Relaxed surfaces of MnPd2Ba2 (P-3m1)

Miller indices refer to the conventional cell with roughly a = 4.5 Å, c = 9.2 Å. A slab's termination, or an adsorbate's site, needn't be the most stable one. Unless it was free, the lattice is the bulk crystal's, which may come from another functional.

A (0001) slab (8 Ba, 4 Mn and 8 Pd atoms), relaxed in r2SCAN+rVV10:
20
Lattice="4.449 0 0 0 7.7964 0 0 0 30.3702" pbc="T T F"
Ba 2.225 1.12 7.959
Ba 0 5.018 7.959
Pd 0 2.406 9.893
Pd 2.225 6.304 9.893
Mn 2.225 3.717 10.536
Mn 0 7.615 10.536
Pd 2.225 1.128 11.141
Pd 0 5.026 11.141
Ba 0 2.414 13.13
Ba 2.225 6.312 13.13
Ba 2.225 0.928 17.24
Ba 0 4.826 17.24
Pd 0 2.214 19.229
Pd 2.225 6.112 19.229
Mn 2.225 3.523 19.834
Mn 0 7.421 19.834
Pd 2.225 0.936 20.477
Pd 0 4.834 20.477
Ba 0 2.222 22.411
Ba 2.225 6.12 22.411
